Relaxed surfaces of CaHfO3 (Pnma)

Miller indices refer to the conventional cell with roughly a = 5.7 Å, b = 8.0 Å, c = 5.6 Å. A slab's termination, or an adsorbate's site, needn't be the most stable one. Unless it was free, the lattice is the bulk crystal's, which may come from another functional.

A (001) slab with OH added as an adsorbate (Ca8HHf8O25, net moment 1 μB), relaxed in r2SCAN with the first 27 atoms held:
42
Lattice="5.7345 0 0 0 7.9682 0 0 0 25.5623" pbc="T T F"
O 3.786 4.043 6.535
O 3.786 7.91 6.535
O 0.268 1.992 6.766
Ca 2.649 1.992 7.045
Ca 2.704 5.976 7.247
Hf 5.52 0.07 7.391
Hf 5.52 3.914 7.391
O 0.293 5.976 7.354
O 1.701 0.341 8.478
O 1.701 3.643 8.478
O 4.735 0.351 9.162
O 4.735 3.633 9.162
O 3.18 5.976 9.508
Ca 0.356 1.992 10.115
Hf 2.869 3.995 10.099
Hf 2.869 7.957 10.099
Ca 5.483 5.976 10.256
O 2.717 1.992 10.678
O 1.236 4.458 11.27
O 1.236 7.494 11.27
O 4.103 4.458 11.792
O 4.103 7.494 11.792
O 5.584 1.992 12.385
Ca 2.615 5.976 12.806
Ca 3.224 1.992 12.947
Hf 0.001 3.995 12.963
Hf 0.001 7.957 12.963
O 0.275 5.971 13.552
O 1.823 0.441 13.895
O 1.783 3.608 14.056
O 4.52 3.533 14.515
O 4.561 0.351 14.565
O 3.091 6.017 15.323
Hf 2.642 0.044 15.615
Hf 2.942 3.916 15.771
Ca 5.51 5.995 15.854
Ca 5.55 1.874 15.951
O 3.192 1.926 16.329
O 0.952 3.958 16.291
O 0.926 7.859 16.53
O 4.097 4.652 17.345
H 4.383 4.157 18.115

A (001) slab with OH added as an adsorbate (Ca8HHf8O25, net moment 1 μB), relaxed in r2SCAN with the first 27 atoms held:
42
Lattice="5.7345 0 0 0 7.9682 0 0 0 25.5623" pbc="T T F"
O 3.786 4.043 6.535
O 3.786 7.91 6.535
O 0.268 1.992 6.766
Ca 2.649 1.992 7.045
Ca 2.704 5.976 7.247
Hf 5.52 0.07 7.391
Hf 5.52 3.914 7.391
O 0.293 5.976 7.354
O 1.701 0.341 8.478
O 1.701 3.643 8.478
O 4.735 0.351 9.162
O 4.735 3.633 9.162
O 3.18 5.976 9.508
Ca 0.356 1.992 10.115
Hf 2.869 3.995 10.099
Hf 2.869 7.957 10.099
Ca 5.483 5.976 10.256
O 2.717 1.992 10.678
O 1.236 4.458 11.27
O 1.236 7.494 11.27
O 4.103 4.458 11.792
O 4.103 7.494 11.792
O 5.584 1.992 12.385
Ca 2.615 5.976 12.806
Ca 3.224 1.992 12.947
Hf 0.001 3.995 12.963
Hf 0.001 7.957 12.963
O 0.244 5.961 13.59
O 1.869 0.333 13.912
O 1.837 3.579 13.855
O 4.631 0.435 14.608
O 4.539 3.524 14.596
O 3.04 5.951 15.233
Hf 2.642 4.003 15.554
Hf 2.833 0.004 15.696
Ca 5.641 6.17 15.95
Ca 5.637 1.998 16.06
O 3.145 2.075 16.25
O 0.952 4.102 16.521
O 1.113 0.132 16.635
O 4.106 7.3 17.262
H 4.257 7.691 18.123

A (001) slab with OH added as an adsorbate (Ca8HHf8O25, net moment 1 μB), relaxed in r2SCAN with the first 27 atoms held:
42
Lattice="5.7345 0 0 0 7.9682 0 0 0 25.5623" pbc="T T F"
O 3.786 4.043 6.535
O 3.786 7.91 6.535
O 0.268 1.992 6.766
Ca 2.649 1.992 7.045
Ca 2.704 5.976 7.247
Hf 5.52 0.07 7.391
Hf 5.52 3.914 7.391
O 0.293 5.976 7.354
O 1.701 0.341 8.478
O 1.701 3.643 8.478
O 4.735 0.351 9.162
O 4.735 3.633 9.162
O 3.18 5.976 9.508
Ca 0.356 1.992 10.115
Hf 2.869 3.995 10.099
Hf 2.869 7.957 10.099
Ca 5.483 5.976 10.256
O 2.717 1.992 10.678
O 1.236 4.458 11.27
O 1.236 7.494 11.27
O 4.103 4.458 11.792
O 4.103 7.494 11.792
O 5.584 1.992 12.385
Ca 2.615 5.976 12.806
Ca 3.224 1.992 12.947
Hf 0.001 3.995 12.963
Hf 0.001 7.957 12.963
O 0.253 5.993 13.566
O 1.894 0.346 13.81
O 1.86 3.635 13.89
O 4.598 3.635 14.608
O 4.594 0.374 14.656
O 3.028 6.031 15.429
Hf 2.684 0.058 15.519
Hf 2.679 3.923 15.74
Ca 5.414 5.706 15.867
O 2.986 1.884 16.265
Ca 5.376 2.269 16.276
O 0.681 7.931 16.389
O 1.004 4.064 16.633
O 4.12 4.238 17.29
H 3.764 4.284 18.179
